Relaxed structures from a DFT study of SiFI adsorbed on Si-terminated C54-TiSi2(111)

They can include metastable forms and reference structures, such as a clean host or a free molecule. Learned potentials proposed many of the starting structures, and made any amorphous part.

A slab (FISi49Ti24), relaxed in rev-vdW-DF2 with the first 30 atoms held:
75
Lattice="11.8869 0 0 -3.2621 11.4608 0 0 0 22.5" pbc="T T F"
Si 0.07 2.651 6
Si 6.014 2.651 6
Si 2.945 6.471 6
Si 8.889 6.471 6
Si -0.123 10.292 6
Si 5.82 10.292 6
Si 3.042 1.896 6.934
Si 8.986 1.896 6.934
Si -0.026 5.716 6.934
Si 5.917 5.716 6.934
Si 2.849 9.536 6.934
Si 8.792 9.536 6.934
Ti 5.072 0.384 7.256
Ti 11.016 0.384 7.256
Ti 2.004 4.204 7.256
Ti 7.947 4.204 7.256
Ti -1.065 8.024 7.256
Ti 4.879 8.024 7.256
Ti -0.968 3.448 8.19
Ti 4.975 3.448 8.19
Ti 1.907 7.269 8.19
Ti 7.85 7.269 8.19
Ti -1.162 11.089 8.19
Ti 4.782 11.089 8.19
Si 1.062 1.936 8.512
Si 7.005 1.936 8.512
Si 3.937 5.757 8.512
Si 9.88 5.757 8.512
Si 0.868 9.577 8.512
Si 6.812 9.577 8.512
Si -2.16 8.872 9.44
Si 3.994 1.209 9.457
Si 9.935 1.212 9.457
Si 0.931 5.026 9.455
Si 6.863 5.024 9.456
Si 3.805 8.859 9.453
Si 2.925 3.454 9.735
Si 8.857 3.451 9.73
Si -0.168 7.27 9.722
Si 5.8 7.279 9.735
Si 2.726 11.097 9.731
Si 8.668 11.107 9.734
Si -0.049 2.693 10.543
Si 5.887 2.696 10.545
Si 2.861 6.54 10.527
Si 8.768 6.532 10.521
Si -0.251 10.336 10.538
Si 5.696 10.342 10.54
Ti 1.99 1.184 11.133
Ti 7.935 1.185 11.126
Ti -1.085 4.994 11.108
Ti 4.865 5.003 11.139
Ti 1.807 8.827 11.122
Ti 7.739 8.827 11.145
Ti 4.928 0.45 11.893
Ti 10.866 0.453 11.899
Ti 1.873 4.26 11.897
Ti 7.797 4.27 11.901
Ti -1.205 8.089 11.945
Ti 4.726 8.106 11.887
Si 0.761 6.539 12.202
Si 3.817 2.745 12.266
Si 9.75 2.754 12.255
Si 6.667 6.583 12.264
Si -2.326 10.403 12.25
Si 3.604 10.397 12.28
Si 0.19 2.642 12.905
Si 6.149 2.608 12.908
Si 3.077 6.44 12.897
Si 8.981 6.429 12.86
Si 0.014 10.257 12.906
Si 5.94 10.263 12.899
Si -0.535 7.404 14.223
F -0.818 6.077 15.121
I 0.843 8.693 15.883

A slab (FISi49Ti24), relaxed in rev-vdW-DF2 with the first 30 atoms held:
75
Lattice="11.8869 0 0 -3.2621 11.4608 0 0 0 22.5" pbc="T T F"
Si 0.07 2.651 6
Si 6.014 2.651 6
Si 2.945 6.471 6
Si 8.889 6.471 6
Si -0.123 10.292 6
Si 5.82 10.292 6
Si 3.042 1.896 6.934
Si 8.986 1.896 6.934
Si -0.026 5.716 6.934
Si 5.917 5.716 6.934
Si 2.849 9.536 6.934
Si 8.792 9.536 6.934
Ti 5.072 0.384 7.256
Ti 11.016 0.384 7.256
Ti 2.004 4.204 7.256
Ti 7.947 4.204 7.256
Ti -1.065 8.024 7.256
Ti 4.879 8.024 7.256
Ti -0.968 3.448 8.19
Ti 4.975 3.448 8.19
Ti 1.907 7.269 8.19
Ti 7.85 7.269 8.19
Ti -1.162 11.089 8.19
Ti 4.782 11.089 8.19
Si 1.062 1.936 8.512
Si 7.005 1.936 8.512
Si 3.937 5.757 8.512
Si 9.88 5.757 8.512
Si 0.868 9.577 8.512
Si 6.812 9.577 8.512
Si 3.783 8.873 9.439
Si 3.991 1.213 9.454
Si 9.938 1.209 9.457
Si 0.919 5.024 9.455
Si 6.875 5.026 9.457
Si -2.14 8.857 9.455
Si 2.912 3.451 9.727
Si 8.871 3.453 9.735
Si -0.144 7.28 9.733
Si 5.775 7.268 9.725
Si 2.723 11.108 9.735
Si 8.67 11.097 9.73
Si -0.057 2.697 10.545
Si 5.895 2.691 10.542
Si 2.822 6.536 10.527
Si 8.801 6.538 10.525
Si -0.248 10.344 10.54
Si 5.697 10.33 10.531
Ti 1.991 1.187 11.124
Ti 7.936 1.18 11.138
Ti -1.077 5.006 11.143
Ti 4.857 4.996 11.105
Ti 1.792 8.83 11.136
Ti 7.75 8.824 11.128
Ti 4.914 0.458 11.898
Ti 10.877 0.451 11.893
Ti 1.851 4.268 11.897
Ti 7.818 4.258 11.894
Ti -1.211 8.102 11.889
Ti 4.734 8.095 11.944
Si 3.806 2.758 12.247
Si 6.691 6.532 12.232
Si 9.762 2.744 12.263
Si 0.747 6.587 12.261
Si -2.334 10.396 12.275
Si 3.592 10.402 12.252
Si 0.207 2.609 12.909
Si 6.129 2.65 12.906
Si 3.068 6.397 12.876
Si 9.015 6.439 12.891
Si 0.002 10.258 12.9
Si 5.929 10.293 12.884
Si 5.378 7.421 14.238
F 6.232 8.3 15.307
I 4.946 5.409 15.668

A slab (FISi49Ti24), relaxed in rev-vdW-DF2 with the first 30 atoms held:
75
Lattice="11.8869 0 0 -3.2621 11.4608 0 0 0 22.5" pbc="T T F"
Si 0.07 2.651 6
Si 6.014 2.651 6
Si 2.945 6.471 6
Si 8.889 6.471 6
Si -0.123 10.292 6
Si 5.82 10.292 6
Si 3.042 1.896 6.934
Si 8.986 1.896 6.934
Si -0.026 5.716 6.934
Si 5.917 5.716 6.934
Si 2.849 9.536 6.934
Si 8.792 9.536 6.934
Ti 5.072 0.384 7.256
Ti 11.016 0.384 7.256
Ti 2.004 4.204 7.256
Ti 7.947 4.204 7.256
Ti -1.065 8.024 7.256
Ti 4.879 8.024 7.256
Ti -0.968 3.448 8.19
Ti 4.975 3.448 8.19
Ti 1.907 7.269 8.19
Ti 7.85 7.269 8.19
Ti -1.162 11.089 8.19
Ti 4.782 11.089 8.19
Si 1.062 1.936 8.512
Si 7.005 1.936 8.512
Si 3.937 5.757 8.512
Si 9.88 5.757 8.512
Si 0.868 9.577 8.512
Si 6.812 9.577 8.512
Si 6.851 5.052 9.439
Si 3.987 1.204 9.455
Si 9.944 1.206 9.457
Si 0.928 5.037 9.455
Si -2.142 8.85 9.457
Si 3.797 8.853 9.454
Si 8.844 3.448 9.725
Si 2.925 3.459 9.733
Si -0.148 7.276 9.73
Si 5.791 7.288 9.735
Si 2.719 11.091 9.727
Si 8.678 11.093 9.735
Si -0.016 2.718 10.525
Si 5.89 2.716 10.528
Si 2.82 6.524 10.54
Si 8.765 6.509 10.531
Si -0.251 10.338 10.545
Si 5.701 10.332 10.543
Ti 1.992 1.185 11.143
Ti 7.926 1.175 11.105
Ti -1.068 5.003 11.128
Ti 4.86 5.009 11.135
Ti 1.798 8.827 11.124
Ti 7.742 8.82 11.138
Ti 4.92 0.447 11.897
Ti 10.887 0.437 11.894
Ti 1.858 4.281 11.888
Ti 7.802 4.274 11.945
Ti -1.204 8.091 11.893
Ti 4.72 8.098 11.898
Si 9.76 2.712 12.232
Si 3.612 10.398 12.247
Si 3.816 2.767 12.261
Si 0.735 6.575 12.275
Si 6.66 6.581 12.251
Si -2.318 10.384 12.263
Si 0.197 2.618 12.892
Si 6.138 2.575 12.877
Si 3.071 6.437 12.9
Si 8.997 6.474 12.884
Si 0.014 10.248 12.909
Si 5.935 10.291 12.906
Si 8.451 3.602 14.238
F 9.308 4.477 15.308
I 8.022 1.589 15.667

A slab (FISi49Ti24), relaxed in rev-vdW-DF2 with the first 30 atoms held:
75
Lattice="11.8869 0 0 -3.2621 11.4608 0 0 0 22.5" pbc="T T F"
Si 0.07 2.651 6
Si 6.014 2.651 6
Si 2.945 6.471 6
Si 8.889 6.471 6
Si -0.123 10.292 6
Si 5.82 10.292 6
Si 3.042 1.896 6.934
Si 8.986 1.896 6.934
Si -0.026 5.716 6.934
Si 5.917 5.716 6.934
Si 2.849 9.536 6.934
Si 8.792 9.536 6.934
Ti 5.072 0.384 7.256
Ti 11.016 0.384 7.256
Ti 2.004 4.204 7.256
Ti 7.947 4.204 7.256
Ti -1.065 8.024 7.256
Ti 4.879 8.024 7.256
Ti -0.968 3.448 8.19
Ti 4.975 3.448 8.19
Ti 1.907 7.269 8.19
Ti 7.85 7.269 8.19
Ti -1.162 11.089 8.19
Ti 4.782 11.089 8.19
Si 1.062 1.936 8.512
Si 7.005 1.936 8.512
Si 3.937 5.757 8.512
Si 9.88 5.757 8.512
Si 0.868 9.577 8.512
Si 6.812 9.577 8.512
Si 3.977 1.237 9.435
Si 9.94 1.213 9.454
Si 0.922 5.032 9.456
Si 6.869 5.03 9.458
Si -2.15 8.846 9.453
Si 3.806 8.85 9.46
Si 2.918 3.468 9.735
Si 8.862 3.455 9.729
Si -0.155 7.274 9.729
Si 5.801 7.275 9.74
Si 2.713 11.088 9.718
Si 8.674 11.097 9.729
Si -0.057 2.706 10.538
Si 5.893 2.688 10.531
Si 2.828 6.512 10.539
Si 8.758 6.518 10.545
Si 5.725 10.352 10.527
Si -0.236 10.358 10.553
Ti 1.979 1.19 11.128
Ti 7.944 1.182 11.126
Ti -1.08 5.007 11.124
Ti 4.864 4.994 11.14
Ti 1.792 8.813 11.11
Ti 7.744 8.827 11.143
Ti 4.944 0.447 11.915
Ti 10.872 0.458 11.887
Ti 1.85 4.272 11.896
Ti 7.808 4.269 11.894
Ti -1.221 8.076 11.901
Ti 4.743 8.087 11.9
Si 3.605 10.372 12.236
Si 3.784 2.744 12.253
Si 9.748 2.755 12.271
Si 0.738 6.571 12.252
Si 6.686 6.564 12.264
Si -2.317 10.409 12.253
Si 0.197 2.612 12.897
Si 6.122 2.648 12.883
Si 9.021 6.422 12.909
Si 3.065 6.455 12.898
Si -0.004 10.148 12.906
Si 5.927 10.269 12.89
Si 1.801 11.3 14.302
F 4.609 0.856 15.482
I 2.456 9.331 15.68

A slab (FISi49Ti24), relaxed in rev-vdW-DF2 with the first 30 atoms held:
75
Lattice="11.8869 0 0 -3.2621 11.4608 0 0 0 22.5" pbc="T T F"
Si 0.07 2.651 6
Si 6.014 2.651 6
Si 2.945 6.471 6
Si 8.889 6.471 6
Si -0.123 10.292 6
Si 5.82 10.292 6
Si 3.042 1.896 6.934
Si 8.986 1.896 6.934
Si -0.026 5.716 6.934
Si 5.917 5.716 6.934
Si 2.849 9.536 6.934
Si 8.792 9.536 6.934
Ti 5.072 0.384 7.256
Ti 11.016 0.384 7.256
Ti 2.004 4.204 7.256
Ti 7.947 4.204 7.256
Ti -1.065 8.024 7.256
Ti 4.879 8.024 7.256
Ti -0.968 3.448 8.19
Ti 4.975 3.448 8.19
Ti 1.907 7.269 8.19
Ti 7.85 7.269 8.19
Ti -1.162 11.089 8.19
Ti 4.782 11.089 8.19
Si 1.062 1.936 8.512
Si 7.005 1.936 8.512
Si 3.937 5.757 8.512
Si 9.88 5.757 8.512
Si 0.868 9.577 8.512
Si 6.812 9.577 8.512
Si 3.976 1.212 9.445
Si -2.118 8.834 9.436
Si 9.936 1.208 9.471
Si 0.928 5.017 9.456
Si 6.864 5.02 9.455
Si 3.8 8.854 9.46
Si 2.92 3.459 9.732
Si 8.868 3.452 9.73
Si -0.14 7.26 9.724
Si 5.786 7.281 9.716
Si 2.704 11.106 9.726
Si 8.678 11.074 9.725
Si -0.07 2.664 10.546
Si 5.847 2.692 10.541
Si 8.784 6.5 10.541
Si -0.237 10.364 10.547
Si 2.81 6.516 10.552
Si 5.729 10.36 10.637
Ti 1.995 1.18 11.124
Ti 7.888 1.207 11.089
Ti -1.067 4.997 11.126
Ti 4.856 5.012 11.127
Ti 1.798 8.83 11.143
Ti 7.795 8.812 11.104
Ti 10.897 0.394 11.899
Ti 1.846 4.253 11.897
Ti 7.834 4.266 11.888
Ti 4.766 8.05 11.92
Ti -1.182 8.054 11.888
Ti 4.907 0.433 11.955
Si 3.813 2.761 12.248
Si 6.738 6.537 12.176
Si 0.773 6.552 12.249
Si 3.788 10.42 12.165
Si 9.739 2.722 12.307
Si -2.225 10.379 12.254
Si 0.206 2.597 12.909
Si 6.144 2.681 12.895
Si 3.093 6.418 12.92
Si 9.057 6.428 12.915
Si 0.091 10.072 12.912
Si 6.39 9.746 13.031
Si 8.736 0.439 13.36
F 8.44 0.859 14.895
I 1.413 11.301 14.89
